Relaxed structures from a DFT study of CH2NH2 adsorbed on Si-terminated TaSi2(10-12)

They can include metastable forms and reference structures, such as a clean host or a free molecule. Learned potentials proposed many of the starting structures, and made any amorphous part.

A slab (CH4NSi60Ta27), relaxed in rev-vdW-DF2 with the first 45 atoms held:
93
Lattice="14.3049 0 0 -4.6427 10.6756 0 0 0 22.5" pbc="T T F"
Si 10.787 1.638 6
Si 6.519 2.264 6.038
Si -0.298 5.197 6
Si 9.74 5.822 6.038
Si 2.923 8.755 6
Si -1.344 9.381 6.038
Si 13.721 0.529 6.488
Si 2.636 4.087 6.488
Si 5.857 7.646 6.488
Ta 8.317 0.564 6.88
Si 4.068 1.101 6.86
Ta 11.538 4.123 6.88
Si 7.289 4.66 6.86
Ta 0.454 7.681 6.88
Si 10.509 8.218 6.86
Ta 0.257 3.004 7.31
Ta 3.478 6.563 7.31
Ta 6.698 10.121 7.31
Ta 1.67 0.107 7.74
Ta 4.891 3.665 7.74
Ta 8.112 7.224 7.74
Si 9.069 3.049 7.759
Si -2.015 6.607 7.759
Si 1.205 10.166 7.759
Si 12.182 1.921 8.132
Si 1.098 5.48 8.132
Si 4.319 9.038 8.132
Si 6.761 2.045 8.581
Si 2.493 2.671 8.62
Si 9.981 5.604 8.581
Si 5.714 6.229 8.62
Si -1.103 9.162 8.581
Si 8.935 9.788 8.62
Si 9.695 0.936 9.069
Si -1.389 4.494 9.069
Si 1.831 8.053 9.069
Si 0.042 1.508 9.442
Si 3.263 5.067 9.442
Si 6.483 8.625 9.442
Ta 4.291 0.971 9.461
Ta 7.512 4.53 9.461
Ta 10.733 8.088 9.461
Ta 10.536 3.411 9.891
Ta -0.548 6.97 9.891
Ta 2.672 10.528 9.891
Ta 11.96 0.511 10.306
Si 5.045 3.442 10.304
Ta 0.863 4.072 10.294
Si 8.281 7.007 10.329
Ta 4.082 7.633 10.299
Si -2.806 10.571 10.312
Si 8.181 2.325 10.691
Si 11.403 5.888 10.692
Si 0.315 9.436 10.688
Si 2.71 2.467 11.243
Si 12.765 3.093 11.165
Si 5.915 6.004 11.213
Si 1.694 6.643 11.168
Si 4.91 10.211 11.178
Si 9.136 9.561 11.356
Si 5.664 1.368 11.705
Si 8.86 4.922 11.719
Si -2.263 8.478 11.805
Ta 0.286 1.457 11.995
Ta 3.507 4.966 12.019
Ta 6.699 8.52 12.019
Si 10.39 1.927 12.209
Si -0.664 5.478 12.177
Si 2.54 9.045 12.199
Ta 3.361 0.241 12.363
Ta 6.541 3.782 12.371
Ta 9.743 7.299 12.47
Ta 7.915 0.92 12.838
Ta 11.132 4.467 12.83
Ta 0.049 8.034 12.838
Si 12.179 0.278 12.942
Si 1.134 3.835 12.94
Si 4.338 7.371 12.941
Si 4.149 2.667 13.234
Si 7.257 6.2 13.224
Si -3.598 10.009 13.258
Si 12.787 2.662 13.571
Si 8.868 3.316 13.619
Si 1.685 6.208 13.569
Si -2.143 6.775 13.613
Si 4.845 9.722 13.579
Si 1.012 10.431 13.605
N 9.366 8.084 14.643
H 8.387 8.397 14.634
C 10.251 9.244 14.957
H 9.427 7.342 15.352
H -3.124 8.872 15.413
H 9.78 9.947 15.664

A slab (CH4NSi60Ta27), relaxed in rev-vdW-DF2 with the first 45 atoms held:
93
Lattice="14.3049 0 0 -4.6427 10.6756 0 0 0 22.5" pbc="T T F"
Si 10.787 1.638 6
Si 6.519 2.264 6.038
Si -0.298 5.197 6
Si 9.74 5.822 6.038
Si 2.923 8.755 6
Si -1.344 9.381 6.038
Si 13.721 0.529 6.488
Si 2.636 4.087 6.488
Si 5.857 7.646 6.488
Ta 8.317 0.564 6.88
Si 4.068 1.101 6.86
Ta 11.538 4.123 6.88
Si 7.289 4.66 6.86
Ta 0.454 7.681 6.88
Si 10.509 8.218 6.86
Ta 0.257 3.004 7.31
Ta 3.478 6.563 7.31
Ta 6.698 10.121 7.31
Ta 1.67 0.107 7.74
Ta 4.891 3.665 7.74
Ta 8.112 7.224 7.74
Si 9.069 3.049 7.759
Si -2.015 6.607 7.759
Si 1.205 10.166 7.759
Si 12.182 1.921 8.132
Si 1.098 5.48 8.132
Si 4.319 9.038 8.132
Si 6.761 2.045 8.581
Si 2.493 2.671 8.62
Si 9.981 5.604 8.581
Si 5.714 6.229 8.62
Si -1.103 9.162 8.581
Si 8.935 9.788 8.62
Si 9.695 0.936 9.069
Si -1.389 4.494 9.069
Si 1.831 8.053 9.069
Si 0.042 1.508 9.442
Si 3.263 5.067 9.442
Si 6.483 8.625 9.442
Ta 4.291 0.971 9.461
Ta 7.512 4.53 9.461
Ta 10.733 8.088 9.461
Ta 10.536 3.411 9.891
Ta -0.548 6.97 9.891
Ta 2.672 10.528 9.891
Ta 11.948 0.519 10.305
Si 5.041 3.441 10.304
Ta 0.86 4.072 10.3
Si 8.266 6.993 10.308
Ta 4.087 7.626 10.3
Si -2.816 10.566 10.303
Si 8.181 2.315 10.69
Si 11.394 5.891 10.711
Si 0.314 9.446 10.69
Si 12.772 3.077 11.165
Si 5.934 6.024 11.247
Si 1.696 6.631 11.163
Si 4.92 10.187 11.174
Si 2.701 2.464 11.255
Si 9.137 9.588 11.257
Si 5.632 1.361 11.703
Si -2.206 8.494 11.686
Si 8.891 4.908 11.779
Ta 0.291 1.41 12.017
Ta 3.517 4.965 12.02
Ta 6.737 8.526 12.02
Si 10.377 1.96 12.238
Si -0.692 5.485 12.199
Si 2.534 9.011 12.2
Ta 3.314 0.236 12.379
Ta 6.52 3.791 12.375
Ta 9.759 7.368 12.371
Ta 7.881 0.856 12.787
Ta 0.05 8.026 12.822
Si 1.133 3.829 12.935
Ta 11.182 4.505 12.899
Si 4.369 7.355 12.948
Si 12.191 0.267 12.952
Si 4.154 2.667 13.238
Si -3.705 9.789 13.224
Si 7.35 6.245 13.254
Si 12.841 2.658 13.555
Si 8.706 3.143 13.644
Si 1.688 6.209 13.567
Si -2.207 6.962 13.598
Si 4.855 9.714 13.572
Si 0.988 10.418 13.602
N 10.42 4.686 15.082
H 9.902 5.572 15.115
C 9.49 3.555 15.348
H 10.084 2.671 15.631
H 11.167 4.761 15.782
H 8.775 3.771 16.158

A slab (CH4NSi60Ta27), relaxed in rev-vdW-DF2 with the first 45 atoms held:
93
Lattice="14.3049 0 0 -4.6427 10.6756 0 0 0 22.5" pbc="T T F"
Si 10.787 1.638 6
Si 6.519 2.264 6.038
Si -0.298 5.197 6
Si 9.74 5.822 6.038
Si 2.923 8.755 6
Si -1.344 9.381 6.038
Si 13.721 0.529 6.488
Si 2.636 4.087 6.488
Si 5.857 7.646 6.488
Ta 8.317 0.564 6.88
Si 4.068 1.101 6.86
Ta 11.538 4.123 6.88
Si 7.289 4.66 6.86
Ta 0.454 7.681 6.88
Si 10.509 8.218 6.86
Ta 0.257 3.004 7.31
Ta 3.478 6.563 7.31
Ta 6.698 10.121 7.31
Ta 1.67 0.107 7.74
Ta 4.891 3.665 7.74
Ta 8.112 7.224 7.74
Si 9.069 3.049 7.759
Si -2.015 6.607 7.759
Si 1.205 10.166 7.759
Si 12.182 1.921 8.132
Si 1.098 5.48 8.132
Si 4.319 9.038 8.132
Si 6.761 2.045 8.581
Si 2.493 2.671 8.62
Si 9.981 5.604 8.581
Si 5.714 6.229 8.62
Si -1.103 9.162 8.581
Si 8.935 9.788 8.62
Si 9.695 0.936 9.069
Si -1.389 4.494 9.069
Si 1.831 8.053 9.069
Si 0.042 1.508 9.442
Si 3.263 5.067 9.442
Si 6.483 8.625 9.442
Ta 4.291 0.971 9.461
Ta 7.512 4.53 9.461
Ta 10.733 8.088 9.461
Ta 10.536 3.411 9.891
Ta -0.548 6.97 9.891
Ta 2.672 10.528 9.891
Ta 11.944 0.516 10.31
Si 5.039 3.437 10.309
Ta 0.863 4.073 10.3
Si 8.264 7.01 10.307
Ta 4.087 7.644 10.318
Si -2.824 10.556 10.312
Si 8.177 2.329 10.701
Si 11.403 5.887 10.693
Si 0.309 9.443 10.695
Si 12.775 3.083 11.169
Si 5.943 6.009 11.215
Si 1.698 6.649 11.182
Si 4.927 10.263 11.198
Si 2.693 2.45 11.252
Si 9.144 9.579 11.259
Si 5.657 1.356 11.714
Si 8.888 4.94 11.667
Si -2.212 8.478 11.713
Ta 0.277 1.406 12.026
Ta 3.497 4.943 12.021
Ta 6.732 8.519 12.009
Si 10.389 1.942 12.223
Si -0.68 5.489 12.203
Si 2.54 9.047 12.229
Ta 3.319 0.229 12.381
Ta 6.538 3.8 12.375
Ta 9.765 7.353 12.382
Ta 11.139 4.49 12.846
Ta 0.052 8.034 12.845
Ta 7.907 0.969 12.914
Si 1.121 3.806 12.94
Si 4.418 7.2 12.939
Si 12.191 0.267 12.952
Si 4.153 2.654 13.233
Si 7.375 6.223 13.227
Si -3.713 9.784 13.24
Si 4.765 9.428 13.518
Si 12.784 2.67 13.569
Si 8.837 3.444 13.579
Si 1.625 6.158 13.576
Si -2.222 6.879 13.62
Si 0.959 10.438 13.614
N 8.681 0.739 15.111
H 9.496 1.354 15.223
C 4.462 9.993 15.323
H 3.599 9.422 15.699
H 7.986 1.043 15.802
H 5.294 9.9 16.037
